Relaxed point defects in LiY4Si2Al (I4/mcm)

Each is one defect in a periodic cell, named by the atoms that it adds and removes. Nearby atoms may have rearranged, and its site needn't be the most stable one. Unless it was free, the lattice is the bulk crystal's, which may come from another functional.

One Li vacancy (Al8Li7Si16Y32), relaxed in PBEsol:
63
Lattice="-7.2295 -7.2295 0 7.2295 -7.2295 0 0 0 14.3281" pbc="T T T"
Si 0.884 -11.634 0
Si -0.851 -9.992 0
Si -4.405 -8.114 0
Si 2.763 -8.081 0
Li 0 -7.23 0
Si -2.763 -6.378 0
Si 4.405 -6.345 0
Si 0.851 -4.467 0
Li -3.615 -3.615 0
Li 3.615 -3.615 0
Si -0.884 -2.825 0
Y -1.247 -12.15 1.948
Y 4.921 -8.477 1.948
Y -4.921 -5.982 1.948
Y 1.247 -2.309 1.948
Y 1.275 -9.56 1.987
Y -2.33 -8.505 1.987
Y 2.33 -5.954 1.987
Y -1.275 -4.899 1.987
Al 0 -7.23 3.598
Al -3.615 -3.615 3.556
Al 3.615 -3.615 3.556
Al 0 0 3.667
Y 1.276 -12.113 5.184
Y -1.276 -9.575 5.186
Y -4.883 -8.505 5.184
Y 2.346 -8.505 5.186
Y -2.346 -5.954 5.186
Y 4.883 -5.954 5.184
Y 1.276 -4.884 5.186
Y -1.276 -2.346 5.184
Si -0.85 -11.696 7.164
Si 0.849 -9.991 7.164
Si -2.762 -8.078 7.164
Si 4.466 -8.08 7.164
Li 0 -7.23 7.164
Si -4.466 -6.379 7.164
Si 2.762 -6.381 7.164
Si -0.849 -4.468 7.164
Li -3.615 -3.615 7.164
Li 3.615 -3.615 7.164
Si 0.85 -2.763 7.164
Li 0 0 7.164
Y 1.276 -12.113 9.144
Y -1.276 -9.575 9.142
Y -4.883 -8.505 9.144
Y 2.346 -8.505 9.142
Y -2.346 -5.954 9.142
Y 4.883 -5.954 9.144
Y 1.276 -4.884 9.142
Y -1.276 -2.346 9.144
Al 0 -7.23 10.73
Al 0 0 10.661
Al -3.615 -3.615 10.772
Al 3.615 -3.615 10.772
Y 1.275 -9.56 12.341
Y -2.33 -8.505 12.341
Y 2.33 -5.954 12.341
Y -1.275 -4.899 12.341
Y -1.247 -12.15 12.38
Y 4.921 -8.477 12.38
Y -4.921 -5.982 12.38
Y 1.247 -2.309 12.38

One Y vacancy (Al8Li8Si16Y31), relaxed in PBEsol:
63
Lattice="-7.2295 -7.2295 0 7.2295 -7.2295 0 0 0 14.3281" pbc="T T T"
Li 0.002 -14.432 0.007
Si 0.856 -11.677 0.005
Li -3.588 -10.842 0.007
Si -0.832 -9.988 0.005
Si -4.458 -8.073 0.001
Si 2.796 -8.048 0.025
Si -2.76 -6.375 0.021
Si 4.493 -6.351 0
Si 0.859 -4.457 0.02
Si -0.842 -2.756 0.02
Li 3.536 -10.787 0.132
Li 0.057 -7.309 0.132
Y -1.221 -12.065 1.986
Y -2.338 -8.496 1.979
Y 4.883 -8.492 1.985
Y -4.881 -5.952 1.979
Y 2.352 -5.961 1.985
Y -1.26 -4.875 2.001
Y 1.286 -2.328 1.985
Al 0.006 -14.438 3.572
Al -3.594 -10.839 3.572
Al -0.007 -7.218 3.584
Al -3.603 -3.622 3.584
Y 2.328 -8.516 5.128
Y 1.274 -12.135 5.201
Y -1.291 -9.57 5.201
Y -4.893 -8.507 5.181
Y -2.356 -5.971 5.175
Y 4.876 -5.968 5.17
Y 1.267 -4.903 5.165
Y -1.288 -2.348 5.165
Li 3.609 -10.844 7.144
Si 4.447 -8.096 7.147
Li 0 -7.235 7.144
Si 2.748 -6.397 7.147
Si 0.843 -2.772 7.148
Si -0.858 -11.702 7.163
Si 0.846 -9.998 7.15
Si -2.771 -8.085 7.172
Si -4.47 -6.386 7.172
Si -0.857 -4.472 7.158
Li 3.607 -3.62 7.162
Li -0.006 -0.008 7.162
Y 1.269 -12.117 9.142
Y -1.273 -9.575 9.142
Y -4.896 -8.511 9.143
Y 2.337 -8.507 9.132
Y -2.343 -5.958 9.146
Y 4.876 -5.968 9.135
Y 1.27 -4.887 9.134
Y -1.273 -2.344 9.134
Al 0 -14.455 10.749
Al -3.61 -10.844 10.749
Al 3.619 -10.838 10.731
Al 0.006 -7.225 10.731
Y -1.248 -12.092 12.335
Y 1.289 -9.556 12.373
Y -2.31 -8.491 12.363
Y 4.884 -8.505 12.361
Y 2.339 -5.96 12.361
Y -4.876 -5.925 12.363
Y -1.272 -4.886 12.372
Y 1.275 -2.34 12.353

One Al vacancy (Al7Li8Si16Y32), relaxed in PBEsol:
63
Lattice="-7.2295 -7.2295 0 7.2295 -7.2295 0 0 0 14.3281" pbc="T T T"
Si 0.838 -11.72 0.01
Si -0.86 -10 0.019
Si -4.491 -8.067 0.01
Si 2.771 -8.09 0.019
Li 0 -7.23 0.026
Si -2.771 -6.369 0.019
Si 4.491 -6.392 0.01
Si 0.86 -4.459 0.019
Li -3.615 -3.615 0.017
Li 3.615 -3.615 0.017
Si -0.838 -2.739 0.01
Y -1.266 -12.113 1.995
Y 1.251 -9.595 2
Y -2.366 -8.481 2
Y 4.883 -8.496 1.995
Y -4.883 -5.963 1.995
Y 2.366 -5.978 2
Y -1.251 -4.864 2
Y 1.266 -2.346 1.995
Al 0 -7.23 3.582
Al -3.615 -3.615 3.582
Al 3.615 -3.615 3.582
Y 1.266 -12.113 5.17
Y -1.251 -9.595 5.164
Y -4.883 -8.496 5.17
Y 2.366 -8.481 5.164
Y -2.366 -5.978 5.164
Y 4.883 -5.963 5.17
Y 1.251 -4.864 5.164
Y -1.266 -2.346 5.17
Si 0.86 -10 7.145
Si -2.771 -8.09 7.145
Li 0 -7.23 7.138
Si 2.771 -6.369 7.145
Si -0.86 -4.459 7.145
Li -3.615 -3.615 7.147
Li 3.615 -3.615 7.147
Si -0.838 -11.72 7.154
Si 4.491 -8.067 7.154
Si -4.491 -6.392 7.154
Si 0.838 -2.739 7.154
Li 0 0 7.271
Y 1.28 -12.114 9.143
Y -1.268 -9.575 9.124
Y -4.884 -8.509 9.143
Y 2.346 -8.497 9.124
Y -2.346 -5.962 9.124
Y 4.884 -5.95 9.143
Y 1.268 -4.884 9.124
Y -1.28 -2.345 9.143
Al 0 -7.23 10.746
Al -3.615 -3.615 10.746
Al 3.615 -3.615 10.746
Al 0 0 10.746
Y -1.28 -12.114 12.349
Y 4.884 -8.509 12.349
Y -4.884 -5.95 12.349
Y 1.28 -2.345 12.349
Y 1.268 -9.575 12.368
Y -2.346 -8.497 12.368
Y 2.346 -5.962 12.368
Y -1.268 -4.884 12.368
Li 0 0 14.221

One Si vacancy (Al8Li8Si15Y32), relaxed in PBEsol:
63
Lattice="-7.2295 -7.2295 0 7.2295 -7.2295 0 0 0 14.3281" pbc="T T T"
Li -0.001 -14.452 0
Si 0.874 -11.676 0
Li -3.608 -10.845 0
Si -0.831 -9.97 0
Si -4.47 -8.084 0
Li -0.139 -7.192 0
Si -2.765 -6.38 0
Si 4.456 -6.388 0
Si 0.851 -4.483 0
Li -3.578 -3.754 0
Si -0.868 -2.763 0
Y -1.28 -12.125 1.972
Y 1.24 -9.604 1.993
Y -2.353 -8.507 1.985
Y 4.892 -8.48 1.966
Y -4.892 -5.968 1.985
Y 2.364 -5.953 1.966
Y -1.268 -4.883 1.985
Y 1.269 -2.346 1.977
Al 3.608 -10.832 3.553
Al 0.012 -7.236 3.553
Al 3.604 -3.62 3.578
Al -0.006 -0.011 3.578
Y 1.274 -12.109 5.179
Y -1.265 -9.57 5.179
Y -4.879 -8.494 5.187
Y 2.35 -8.494 5.168
Y -2.337 -5.951 5.174
Y 4.892 -5.952 5.187
Y 1.273 -4.887 5.181
Y -1.272 -2.342 5.181
Li 0.002 -14.455 7.164
Si -0.843 -11.687 7.164
Li -3.61 -10.842 7.164
Li 3.616 -10.835 7.164
Si 0.862 -9.982 7.164
Si -2.75 -8.069 7.164
Si 4.467 -8.08 7.164
Li 0.009 -7.229 7.164
Si -4.455 -6.365 7.164
Si 2.765 -6.377 7.164
Si -0.85 -4.465 7.164
Si 0.852 -2.762 7.164
Y 1.274 -12.109 9.149
Y -1.265 -9.57 9.149
Y -4.879 -8.494 9.141
Y 4.892 -5.952 9.141
Y 1.273 -4.887 9.148
Y -1.272 -2.342 9.148
Y 2.35 -8.494 9.16
Y -2.337 -5.951 9.154
Al 3.608 -10.832 10.775
Al 0.012 -7.236 10.775
Al 3.604 -3.62 10.75
Al -0.006 -0.011 10.75
Y 1.24 -9.604 12.336
Y -2.353 -8.507 12.343
Y -4.892 -5.968 12.343
Y -1.268 -4.883 12.344
Y -1.28 -12.125 12.356
Y 4.892 -8.48 12.362
Y 2.364 -5.953 12.362
Y 1.269 -2.346 12.351
